Relaxed point defects in Y2IrO6 (P212121)

Each is one defect in a periodic cell, named by the atoms that it adds and removes. Nearby atoms may have rearranged, and its site needn't be the most stable one. Unless it was free, the lattice is the bulk crystal's, which may come from another functional.

One O vacancy (Ir8O47Y16, net moment 0.1 μB), relaxed in r2SCAN:
71
Lattice="0 -8.5794 0 -10.5014 0 0.0022 -5.2485 0 -10.4547" pbc="T T T"
O -6.736 -1.064 -10.407
O -6.892 -3.985 -10.169
O -11.882 -1.034 -10.152
O -12.1 -4.035 -10.121
O -11.463 -6.955 -10.049
O -6.204 -7.097 -9.887
Y -10.291 -5.124 -9.488
Y -5.188 -5.087 -9.442
Ir -5.466 -0.152 -9.3
Ir -10.593 -8.422 -9.21
Y -13.114 -2.515 -8.8
Y -7.881 -2.37 -8.819
O -9.334 -7.161 -8.501
O -9.711 -1.231 -8.256
O -4.189 -0.91 -8.217
O -14.137 -4.468 -7.896
O -9.034 -4.132 -7.867
O -6.792 -0.235 -7.78
O -11.848 -8.298 -7.731
O -6.146 -3.148 -7.557
O -11.193 -5.557 -7.467
O -5.84 -5.907 -7.404
O -11.549 -2.898 -7.246
Y -7.804 -6.796 -6.826
Y -12.912 -6.489 -6.517
Ir -5.089 -4.313 -6.525
Ir -10.367 -4.188 -6.453
Y -10.68 -0.854 -6.185
Y -5.357 -0.866 -6.158
O -4.226 -2.699 -5.819
O -8.876 -8.347 -5.571
O -3.603 -8.241 -5.577
O -9.558 -2.716 -5.589
O -9.155 -5.358 -5.431
O -3.896 -5.327 -5.321
O -6.499 -7.554 -4.997
O -11.653 -4.661 -5.038
O -6.323 -4.581 -5
O -11.718 -7.508 -4.918
O -12.177 -1.567 -4.778
O -6.905 -1.607 -4.81
Y -2.858 -3.385 -4.294
Y -8.003 -3.441 -4.215
Ir -7.795 -0.103 -4.014
Ir -2.574 -0.084 -3.99
Y -10.501 -6.074 -3.597
Y -5.312 -6.092 -3.637
O -8.987 -1.382 -3.265
O -3.807 -1.359 -3.282
O -8.724 -7.308 -3.068
O -3.49 -7.29 -3.047
O -4.083 -4.336 -2.66
O -9.362 -4.291 -2.6
O -1.284 -0.126 -2.55
O -6.518 -0.101 -2.542
O -1.83 -3 -2.231
O -7.107 -2.986 -2.109
O -6.884 -5.627 -2.025
O -1.536 -5.648 -1.985
Y -10.467 -1.902 -1.685
Y -5.277 -1.805 -1.558
Ir -2.744 -4.333 -1.25
Ir -8.014 -4.361 -1.16
Y -7.764 -7.708 -0.958
Y -2.48 -7.661 -0.98
O -3.607 -5.836 -0.473
O -9.523 -0.312 -0.397
O -8.896 -5.865 -0.335
O -4.255 -0.215 -0.324
O -3.993 -3.184 -0.218
O -9.268 -3.213 -0.119
